Relaxed point defects in HfGe (Pnma)

Each is one defect in a periodic cell, named by the atoms that it adds and removes. Nearby atoms may have rearranged, and its site needn't be the most stable one. Unless it was free, the lattice is the bulk crystal's, which may come from another functional.

Rh in place of one Hf atom (Ge24Hf23Rh), relaxed in r2SCAN:
48
Lattice="6.9618 -3.9141 -5.3295 6.9618 -3.9141 5.3295 6.9618 -15.6564 0" pbc="T T T"
Hf 8.193 -6.897 -4.634
Ge 10.116 -12.704 -4.497
Ge 13.648 -16.658 -3.53
Ge 6.693 -4.859 -3.534
Hf 11.704 -14.669 -3.42
Hf 11.694 -10.745 -3.372
Hf 4.713 -2.925 -3.383
Hf 9.209 -12.715 -1.964
Hf 9.197 -8.819 -1.96
Hf 16.172 -20.586 -1.949
Ge 14.268 -14.675 -1.862
Ge 7.283 -6.862 -1.862
Ge 14.272 -18.586 -1.805
Ge 7.291 -10.782 -1.837
Ge 10.806 -14.685 -0.895
Ge 17.736 -18.602 -0.837
Ge 10.796 -10.757 -0.828
Ge 10.779 -6.868 -0.844
Hf 5.74 -4.904 -0.756
Ge 3.834 -2.936 -0.829
Hf 12.687 -16.625 -0.746
Hf 12.678 -12.728 -0.723
Hf 5.716 -8.824 -0.727
Hf 12.693 -8.787 -0.732
Hf 15.165 -18.574 0.717
Hf 15.149 -14.678 0.699
Hf 8.209 -10.721 0.693
Hf 8.189 -6.831 0.701
Ge 17.068 -20.541 0.817
Ge 9.983 -16.589 0.776
Ge 10.03 -12.748 0.786
Ge 10.112 -8.792 0.825
Ge 3.152 -4.897 0.826
Rh 8.422 -14.638 1.269
Ge 13.574 -16.654 1.818
Ge 13.56 -12.739 1.832
Ge 6.628 -8.79 1.825
Ge 6.621 -4.831 1.82
Hf 11.637 -14.693 1.942
Hf 11.664 -10.777 1.938
Hf 4.693 -2.909 1.92
Hf 16.176 -20.561 3.352
Hf 9.226 -12.688 3.391
Hf 9.217 -8.797 3.37
Ge 7.299 -6.844 3.487
Ge 14.343 -18.593 3.719
Ge 10.791 -10.75 4.498
Hf 12.676 -16.657 4.597

Rh in place of one Ge atom (Ge23Hf24Rh), relaxed in r2SCAN:
48
Lattice="6.9618 -3.9141 -5.3295 6.9618 -3.9141 5.3295 6.9618 -15.6564 0" pbc="T T T"
Hf 8.211 -6.837 -4.606
Ge 10.108 -12.741 -4.493
Ge 13.612 -16.673 -3.457
Ge 6.643 -4.848 -3.465
Hf 11.702 -14.682 -3.373
Hf 11.679 -10.768 -3.375
Hf 4.694 -2.929 -3.41
Hf 16.121 -20.509 -1.951
Rh 14.178 -18.591 -1.92
Hf 9.224 -12.717 -1.941
Hf 9.209 -8.82 -1.945
Ge 14.272 -14.653 -1.828
Ge 7.313 -10.773 -1.817
Ge 7.301 -6.87 -1.829
Ge 10.769 -6.831 -0.852
Ge 17.767 -18.602 -0.835
Ge 10.799 -14.672 -0.829
Ge 10.791 -10.754 -0.818
Ge 3.845 -2.931 -0.827
Hf 12.718 -16.64 -0.71
Hf 12.693 -12.702 -0.699
Hf 5.74 -8.824 -0.698
Hf 12.695 -8.789 -0.702
Hf 5.749 -4.89 -0.712
Hf 15.118 -18.588 0.619
Hf 8.199 -14.669 0.688
Hf 15.177 -14.678 0.72
Hf 8.21 -10.766 0.729
Hf 8.202 -6.842 0.716
Ge 17.056 -20.528 0.828
Ge 10.111 -16.623 0.84
Ge 10.112 -12.71 0.846
Ge 10.101 -8.802 0.833
Ge 3.154 -4.89 0.834
Ge 13.597 -16.634 1.845
Ge 13.602 -12.711 1.844
Ge 6.638 -8.804 1.848
Ge 6.629 -4.886 1.845
Hf 11.695 -14.666 1.951
Hf 11.694 -10.752 1.961
Hf 4.719 -2.931 1.95
Hf 16.19 -20.548 3.384
Hf 9.173 -12.761 3.387
Hf 9.225 -8.79 3.39
Ge 14.271 -18.593 3.479
Ge 7.307 -6.838 3.509
Ge 10.779 -10.783 4.501
Hf 12.71 -16.65 4.631
